Relaxed structures from a DFT study of cyclo[C(C)CCHCHCH] adsorbed on Ir(211)

They can include metastable forms and reference structures, such as a clean host or a free molecule. Learned potentials proposed many of the starting structures, and made any amorphous part.

A slab (C6H3Ir72), relaxed in rev-vdW-DF2 with the first 36 atoms held:
81
Lattice="10.5678 0 0 -2.1136 10.3543 0 0 0 27.5" pbc="T T F"
Ir 9.511 0.863 6
Ir 7.397 2.589 6
Ir 5.284 4.314 6
Ir 3.17 6.04 6
Ir 1.057 7.766 6
Ir -1.057 9.492 6
Ir 3.523 0 6.788
Ir 1.409 1.726 6.788
Ir -0.705 3.451 6.788
Ir 7.75 5.177 6.788
Ir 5.636 6.903 6.788
Ir 3.523 8.629 6.788
Ir 5.988 0.863 7.575
Ir 3.875 2.589 7.575
Ir 1.761 4.314 7.575
Ir -0.352 6.04 7.575
Ir 8.102 7.766 7.575
Ir 5.988 9.492 7.575
Ir 0 0 8.363
Ir 8.454 1.726 8.363
Ir 6.341 3.451 8.363
Ir 4.227 5.177 8.363
Ir 2.114 6.903 8.363
Ir 0 8.629 8.363
Ir 2.466 0.863 9.151
Ir 0.352 2.589 9.151
Ir 8.806 4.314 9.151
Ir 6.693 6.04 9.151
Ir 4.579 7.766 9.151
Ir 2.466 9.492 9.151
Ir 7.045 0 9.938
Ir 4.932 1.726 9.938
Ir 2.818 3.451 9.938
Ir 0.705 5.177 9.938
Ir -1.409 6.903 9.938
Ir 7.045 8.629 9.938
Ir 9.488 0.847 10.71
Ir 7.377 2.574 10.711
Ir 5.285 4.314 10.694
Ir 3.158 6.021 10.716
Ir 1.044 7.747 10.699
Ir -1.067 9.473 10.721
Ir 1.396 1.698 11.467
Ir 9.841 3.428 11.451
Ir 7.736 5.158 11.46
Ir 5.62 6.88 11.46
Ir 3.505 8.601 11.453
Ir 1.387 10.335 11.461
Ir 3.891 2.619 12.235
Ir 5.996 0.862 12.257
Ir 1.764 4.326 12.254
Ir -0.349 6.077 12.259
Ir 8.093 7.75 12.27
Ir 6.016 9.482 12.286
Ir 8.46 1.715 13.127
Ir 6.334 3.447 13.148
Ir 4.219 5.179 13.146
Ir 2.103 6.913 13.127
Ir 10.542 0.01 13.16
Ir 0.004 8.597 13.262
Ir 0.325 2.624 13.783
Ir 8.78 4.266 13.773
Ir 6.653 5.983 13.774
Ir 4.552 7.757 13.769
Ir 2.488 9.469 13.784
Ir 2.49 0.898 13.879
Ir 4.895 1.665 14.493
Ir 2.752 3.409 14.496
Ir 0.628 5.111 14.496
Ir 4.851 10.307 14.503
Ir 9.121 6.738 14.579
Ir 6.901 8.558 14.622
C -0.757 9.859 14.67
C -1.545 9.502 15.8
C 8.532 8.118 15.916
C 7.401 8.202 16.818
C 8.387 10.307 16.811
H 0.136 1.008 16.983
H 6.875 7.346 17.236
C 7.407 9.534 17.404
H 6.714 9.869 18.174

A slab (C6H3Ir72), relaxed in rev-vdW-DF2 with the first 36 atoms held:
81
Lattice="10.5678 0 0 -2.1136 10.3543 0 0 0 27.5" pbc="T T F"
Ir 9.511 0.863 6
Ir 7.397 2.589 6
Ir 5.284 4.314 6
Ir 3.17 6.04 6
Ir 1.057 7.766 6
Ir -1.057 9.492 6
Ir 3.523 0 6.788
Ir 1.409 1.726 6.788
Ir -0.705 3.451 6.788
Ir 7.75 5.177 6.788
Ir 5.636 6.903 6.788
Ir 3.523 8.629 6.788
Ir 5.988 0.863 7.575
Ir 3.875 2.589 7.575
Ir 1.761 4.314 7.575
Ir -0.352 6.04 7.575
Ir 8.102 7.766 7.575
Ir 5.988 9.492 7.575
Ir 0 0 8.363
Ir 8.454 1.726 8.363
Ir 6.341 3.451 8.363
Ir 4.227 5.177 8.363
Ir 2.114 6.903 8.363
Ir 0 8.629 8.363
Ir 2.466 0.863 9.151
Ir 0.352 2.589 9.151
Ir 8.806 4.314 9.151
Ir 6.693 6.04 9.151
Ir 4.579 7.766 9.151
Ir 2.466 9.492 9.151
Ir 7.045 0 9.938
Ir 4.932 1.726 9.938
Ir 2.818 3.451 9.938
Ir 0.705 5.177 9.938
Ir -1.409 6.903 9.938
Ir 7.045 8.629 9.938
Ir 9.51 0.861 10.698
Ir 7.391 2.565 10.705
Ir 5.278 4.282 10.689
Ir 3.153 6.025 10.713
Ir 1.039 7.749 10.697
Ir -1.073 9.477 10.715
Ir 1.389 1.713 11.469
Ir 9.854 3.44 11.461
Ir 7.731 5.151 11.451
Ir 5.606 6.879 11.465
Ir 3.507 8.6 11.464
Ir 1.388 10.337 11.46
Ir 8.109 7.782 12.25
Ir 6.01 9.504 12.241
Ir 6.003 0.866 12.253
Ir 3.859 2.616 12.299
Ir 1.749 4.296 12.282
Ir -0.318 6.056 12.257
Ir 8.456 1.722 13.142
Ir 6.332 3.458 13.106
Ir 4.245 5.164 13.107
Ir 0.013 8.624 13.119
Ir -2.101 10.352 13.159
Ir 2.074 6.896 13.274
Ir 2.46 0.861 13.778
Ir 0.311 2.547 13.781
Ir 8.767 4.274 13.764
Ir 6.723 6.029 13.776
Ir 2.441 9.496 13.776
Ir 4.601 7.767 13.913
Ir 4.944 1.593 14.492
Ir 9.084 6.831 14.494
Ir 7.015 8.553 14.498
Ir 4.877 10.286 14.491
Ir 0.478 5.184 14.594
C 3.461 6.316 14.645
Ir 2.949 3.298 14.784
C 3.206 5.369 15.713
C 1.849 4.87 15.978
C 4.145 4.445 16.311
H 5.229 4.525 16.256
C 2.004 3.658 16.766
C 3.399 3.408 16.973
H 1.184 3.046 17.133
H 3.829 2.587 17.541

A slab (C6H3Ir72), relaxed in rev-vdW-DF2 with the first 36 atoms held:
81
Lattice="10.5678 0 0 -2.1136 10.3543 0 0 0 27.5" pbc="T T F"
Ir 9.511 0.863 6
Ir 7.397 2.589 6
Ir 5.284 4.314 6
Ir 3.17 6.04 6
Ir 1.057 7.766 6
Ir -1.057 9.492 6
Ir 3.523 0 6.788
Ir 1.409 1.726 6.788
Ir -0.705 3.451 6.788
Ir 7.75 5.177 6.788
Ir 5.636 6.903 6.788
Ir 3.523 8.629 6.788
Ir 5.988 0.863 7.575
Ir 3.875 2.589 7.575
Ir 1.761 4.314 7.575
Ir -0.352 6.04 7.575
Ir 8.102 7.766 7.575
Ir 5.988 9.492 7.575
Ir 0 0 8.363
Ir 8.454 1.726 8.363
Ir 6.341 3.451 8.363
Ir 4.227 5.177 8.363
Ir 2.114 6.903 8.363
Ir 0 8.629 8.363
Ir 2.466 0.863 9.151
Ir 0.352 2.589 9.151
Ir 8.806 4.314 9.151
Ir 6.693 6.04 9.151
Ir 4.579 7.766 9.151
Ir 2.466 9.492 9.151
Ir 7.045 0 9.938
Ir 4.932 1.726 9.938
Ir 2.818 3.451 9.938
Ir 0.705 5.177 9.938
Ir -1.409 6.903 9.938
Ir 7.045 8.629 9.938
Ir 9.515 0.859 10.702
Ir 7.4 2.588 10.689
Ir 5.274 4.289 10.71
Ir 3.155 6.025 10.706
Ir 1.043 7.745 10.72
Ir -1.058 9.466 10.729
Ir 7.728 5.158 11.45
Ir 1.388 1.697 11.456
Ir 9.843 3.427 11.454
Ir 5.612 6.887 11.469
Ir 3.509 8.625 11.465
Ir 1.393 10.338 11.467
Ir 6.013 0.882 12.23
Ir 5.991 9.494 12.243
Ir 3.859 2.601 12.267
Ir 1.758 4.313 12.254
Ir -0.362 6.033 12.267
Ir 8.124 7.779 12.257
Ir 8.452 1.7 13.129
Ir 6.342 3.432 13.142
Ir 4.26 5.149 13.058
Ir 2.116 6.859 13.118
Ir -2.107 10.335 13.152
Ir -0.027 8.629 13.374
Ir 2.433 0.918 13.805
Ir 0.334 2.54 13.776
Ir 8.727 4.268 13.769
Ir 6.684 6.008 13.768
Ir 4.609 7.748 13.899
Ir 2.47 9.572 13.863
Ir 4.894 1.697 14.494
Ir 0.504 5.002 14.518
Ir 9.021 6.777 14.527
Ir 7.001 8.553 14.499
Ir 4.893 10.31 14.494
Ir 2.779 3.448 14.593
C 1.445 8.128 14.701
C 3.432 6.648 15.114
C 2.022 6.992 15.395
C 3.668 5.316 15.723
H 4.668 5.012 16.034
C 1.402 5.902 16.179
C 2.459 4.883 16.374
H 0.684 6.129 16.972
H 2.436 4.193 17.22

A slab (C6H3Ir72), relaxed in rev-vdW-DF2 with the first 36 atoms held:
81
Lattice="10.5678 0 0 -2.1136 10.3543 0 0 0 27.5" pbc="T T F"
Ir 9.511 0.863 6
Ir 7.397 2.589 6
Ir 5.284 4.314 6
Ir 3.17 6.04 6
Ir 1.057 7.766 6
Ir -1.057 9.492 6
Ir 3.523 0 6.788
Ir 1.409 1.726 6.788
Ir -0.705 3.451 6.788
Ir 7.75 5.177 6.788
Ir 5.636 6.903 6.788
Ir 3.523 8.629 6.788
Ir 5.988 0.863 7.575
Ir 3.875 2.589 7.575
Ir 1.761 4.314 7.575
Ir -0.352 6.04 7.575
Ir 8.102 7.766 7.575
Ir 5.988 9.492 7.575
Ir 0 0 8.363
Ir 8.454 1.726 8.363
Ir 6.341 3.451 8.363
Ir 4.227 5.177 8.363
Ir 2.114 6.903 8.363
Ir 0 8.629 8.363
Ir 2.466 0.863 9.151
Ir 0.352 2.589 9.151
Ir 8.806 4.314 9.151
Ir 6.693 6.04 9.151
Ir 4.579 7.766 9.151
Ir 2.466 9.492 9.151
Ir 7.045 0 9.938
Ir 4.932 1.726 9.938
Ir 2.818 3.451 9.938
Ir 0.705 5.177 9.938
Ir -1.409 6.903 9.938
Ir 7.045 8.629 9.938
Ir 9.493 0.849 10.703
Ir 7.379 2.571 10.715
Ir 5.284 4.315 10.694
Ir 3.157 6.018 10.715
Ir 1.047 7.745 10.703
Ir -1.069 9.476 10.727
Ir 1.394 1.7 11.464
Ir 9.84 3.427 11.451
Ir 7.734 5.152 11.456
Ir 5.615 6.882 11.456
Ir 3.503 8.601 11.451
Ir 1.387 10.334 11.464
Ir 3.897 2.616 12.231
Ir 5.993 0.862 12.255
Ir 1.76 4.319 12.255
Ir -0.352 6.07 12.265
Ir 8.095 7.757 12.258
Ir 6.018 9.498 12.265
Ir 8.462 1.717 13.128
Ir 6.337 3.437 13.148
Ir 4.214 5.17 13.148
Ir 2.104 6.909 13.128
Ir 0.004 8.6 13.225
Ir 8.426 10.352 13.225
Ir 0.321 2.618 13.787
Ir 8.789 4.276 13.777
Ir 6.642 5.977 13.763
Ir 4.546 7.741 13.777
Ir 2.502 9.467 13.787
Ir 2.485 0.886 13.866
Ir 4.891 1.654 14.493
Ir 2.756 3.397 14.493
Ir 0.635 5.113 14.499
Ir 4.883 10.273 14.499
Ir 9.051 6.774 14.565
Ir 6.941 8.496 14.565
C -0.752 9.864 14.696
C 8.457 8.199 15.961
C -1.165 9.358 15.952
C -0.887 9.697 17.269
C 8.219 7.906 17.352
H 1.884 0.148 17.591
H 7.571 7.113 17.719
C -1.613 8.807 18.116
H -1.59 8.834 19.205

A slab (C6H3Ir72), relaxed in rev-vdW-DF2 with the first 36 atoms held:
81
Lattice="10.5678 0 0 -2.1136 10.3543 0 0 0 27.5" pbc="T T F"
Ir 9.511 0.863 6
Ir 7.397 2.589 6
Ir 5.284 4.314 6
Ir 3.17 6.04 6
Ir 1.057 7.766 6
Ir -1.057 9.492 6
Ir 3.523 0 6.788
Ir 1.409 1.726 6.788
Ir -0.705 3.451 6.788
Ir 7.75 5.177 6.788
Ir 5.636 6.903 6.788
Ir 3.523 8.629 6.788
Ir 5.988 0.863 7.575
Ir 3.875 2.589 7.575
Ir 1.761 4.314 7.575
Ir -0.352 6.04 7.575
Ir 8.102 7.766 7.575
Ir 5.988 9.492 7.575
Ir 0 0 8.363
Ir 8.454 1.726 8.363
Ir 6.341 3.451 8.363
Ir 4.227 5.177 8.363
Ir 2.114 6.903 8.363
Ir 0 8.629 8.363
Ir 2.466 0.863 9.151
Ir 0.352 2.589 9.151
Ir 8.806 4.314 9.151
Ir 6.693 6.04 9.151
Ir 4.579 7.766 9.151
Ir 2.466 9.492 9.151
Ir 7.045 0 9.938
Ir 4.932 1.726 9.938
Ir 2.818 3.451 9.938
Ir 0.705 5.177 9.938
Ir -1.409 6.903 9.938
Ir 7.045 8.629 9.938
Ir 9.509 0.853 10.703
Ir 7.387 2.585 10.709
Ir 5.261 4.299 10.733
Ir 3.159 6.015 10.707
Ir 1.039 7.754 10.711
Ir -1.072 9.476 10.7
Ir 3.515 8.614 11.449
Ir 1.393 1.701 11.464
Ir 9.845 3.427 11.451
Ir 7.736 5.155 11.462
Ir 5.605 6.868 11.472
Ir 1.403 10.328 11.474
Ir 6 0.87 12.243
Ir 8.11 7.774 12.25
Ir 5.998 9.519 12.235
Ir 3.878 2.613 12.272
Ir 1.75 4.314 12.263
Ir -0.334 6.019 12.283
Ir 2.093 6.879 13.037
Ir 0.001 0.001 13.133
Ir -0.029 8.625 13.109
Ir 8.444 1.73 13.151
Ir 6.356 3.453 13.154
Ir 4.29 5.174 13.417
Ir 2.457 0.807 13.785
Ir 0.31 2.538 13.762
Ir 8.814 4.289 13.786
Ir 6.731 6.035 13.797
Ir 4.698 7.803 13.851
Ir 2.425 9.51 13.916
Ir 7.041 0.017 14.51
Ir 4.881 1.643 14.498
Ir 2.694 3.277 14.538
Ir 9.098 6.853 14.497
Ir 7.052 8.594 14.504
Ir 0.586 5.109 14.64
C 2.908 7.77 14.752
C 3.47 5.398 15.229
C 2.531 6.545 15.39
C 3.116 4.401 16.25
C 1.464 6.153 16.303
C 1.769 4.808 16.719
H 0.807 6.846 16.828
H 3.835 3.881 16.887
H 1.225 4.281 17.5
